Relaxed surfaces of BiLuLi2Te4 (P2/m)

Miller indices refer to the conventional cell with roughly a = 7.4 Å, b = 4.3 Å, c = 7.4 Å, beta = 109.4°. A slab's termination, or an adsorbate's site, needn't be the most stable one. Unless it was free, the lattice is the bulk crystal's, which may come from another functional.

A (001) slab (4 Bi, 8 Li, 4 Lu and 16 Te atoms), relaxed in r2SCAN+rVV10:
32
Lattice="7.5136 0 0 0 8.6187 0 0 0 29.2817" pbc="T T F"
Li 5.011 0.037 8.297
Li 1.242 6.431 8.449
Te 3.844 2.219 9.306
Te 3.85 6.419 9.259
Te 7.47 0.004 9.359
Te 7.424 4.286 9.364
Bi 2.637 0.051 11.046
Lu 6.24 2.168 11.143
Bi 2.372 4.286 11.172
Lu 6.27 6.437 11.151
Te 1.199 2.132 12.941
Te 5.043 4.303 12.911
Te 1.181 6.48 12.947
Te 5.053 8.614 12.9
Li 7.48 4.312 14.491
Li 3.735 6.462 14.631
Li 3.783 2.153 14.651
Li 0.038 0.003 14.79
Te 6.337 2.17 16.335
Te 6.32 6.441 16.34
Te 2.465 4.304 16.382
Te 2.475 8.613 16.371
Lu 1.249 2.127 18.131
Lu 1.278 6.477 18.139
Bi 5.146 8.595 18.11
Bi 4.882 4.36 18.236
Te 0.048 4.313 19.923
Te 0.094 8.595 19.918
Te 3.668 2.109 20.023
Te 3.674 6.529 19.976
Li 6.276 2.121 20.833
Li 2.507 4.347 20.985

A (001) slab (2 Bi, 4 Li, 2 Lu and 8 Te atoms), relaxed in r2SCAN+rVV10 with the first 8 atoms held:
16
Lattice="4.3094 0 0 0 7.5136 0 0 0 27.5888" pbc="T T F"
Bi 0 2.506 11.13
Lu 2.155 6.263 11.13
Te 2.155 1.19 12.948
Te 0 5.058 12.9
Li 0 0.002 14.641
Li 2.155 3.759 14.641
Te 2.155 6.329 16.334
Te 0 2.46 16.382
Li 0 5.016 8.027
Li 2.155 1.319 8.51
Te 2.155 3.915 9.032
Te 0 7.401 9.18
Lu 2.155 1.229 18.145
Bi 0 5.037 18.439
Te 0 0.103 19.918
Te 2.155 3.63 19.998

A (10-1) slab (3 Bi, 6 Li, 3 Lu and 12 Te atoms), relaxed in r2SCAN+rVV10 with the first 8 atoms held:
24
Lattice="4.3094 0 0 0 8.6237 0 0 0 30.5958" pbc="T T F"
Te 0 0.061 13.737
Li 2.155 2.233 13.784
Te 0 4.404 13.831
Lu 2.155 6.544 13.784
Bi 0 0.102 16.842
Li 0 4.414 16.842
Te 2.155 6.482 16.826
Te 2.155 2.346 16.859
Te 0 0.092 7.471
Te 0 4.232 7.548
Li 2.155 6.709 7.843
Lu 2.155 2.107 7.908
Li 0 0.034 10.359
Bi 0 4.366 10.662
Te 2.155 6.585 10.73
Te 2.155 2.092 10.805
Te 0 0.101 19.921
Te 0 4.397 19.903
Lu 2.155 2.215 19.985
Li 2.155 6.683 20.132
Li 0 0.245 22.796
Bi 0 4.559 22.831
Te 2.155 2.186 22.945
Te 2.155 6.678 23.027

A (111) slab (4 Bi, 8 Li, 4 Lu and 16 Te atoms), relaxed in r2SCAN+rVV10 with the first 16 atoms held:
32
Lattice="8.6106 0 0 -0.0301 8.6617 0 0 0 24.5085" pbc="T T F"
Te 4.296 0.001 10.719
Bi 2.11 2.207 10.73
Li 6.416 2.207 10.73
Te 8.535 4.413 10.741
Lu 2.095 6.538 10.73
Li 6.401 6.538 10.73
Te 8.514 8.647 10.668
Te 4.288 4.429 10.792
Te 6.357 6.496 13.716
Li 4.259 0.056 13.778
Bi 8.564 0.056 13.778
Te 2.131 2.277 13.84
Te 6.379 2.262 13.789
Li 4.244 4.387 13.778
Lu 8.549 4.387 13.778
Te 2.109 6.511 13.767
Te 2.146 2.126 7.611
Te 6.451 2.124 7.647
Te 2.137 6.576 7.715
Te 6.438 6.613 7.663
Bi 4.467 4.34 7.836
Li 0.11 8.645 7.831
Lu 4.324 0.026 7.859
Li 8.538 4.416 7.855
Lu 6.351 2.237 16.65
Li 1.924 2.279 16.677
Li 2.107 6.509 16.654
Bi 6.178 6.584 16.673
Te 4.207 4.312 16.845
Te 8.508 4.349 16.793
Te 4.224 0.139 16.862
Te 8.529 0.137 16.897

A (10-2) slab (3 Bi, 6 Li, 3 Lu and 12 Te atoms), relaxed in r2SCAN+rVV10 with the first 10 atoms held:
24
Lattice="4.3094 0 0 0 14.3552 0 0 0 26.3227" pbc="T T F"
Te 2.155 0.789 11.295
Te 0 7.914 11.353
Li 2.155 5.93 12.236
Bi 0 13.107 12.236
Te 0 3.945 13.119
Te 2.155 11.07 13.178
Lu 2.155 2.029 14.074
Li 0 9.207 14.074
Te 0 0.113 15.028
Te 2.155 7.343 14.97
Te 2.155 8.624 7.658
Bi 0 6.647 8.691
Li 2.155 13.397 9.204
Te 2.155 4.526 9.425
Te 0 11.759 9.44
Lu 2.155 9.784 10.323
Li 0 3.155 10.487
Li 2.155 12.126 15.8
Bi 0 5.443 16.147
Te 2.155 3.288 16.895
Te 0 10.659 16.985
Li 0 1.717 17.201
Lu 2.155 8.68 17.536
Te 0 6.93 18.74
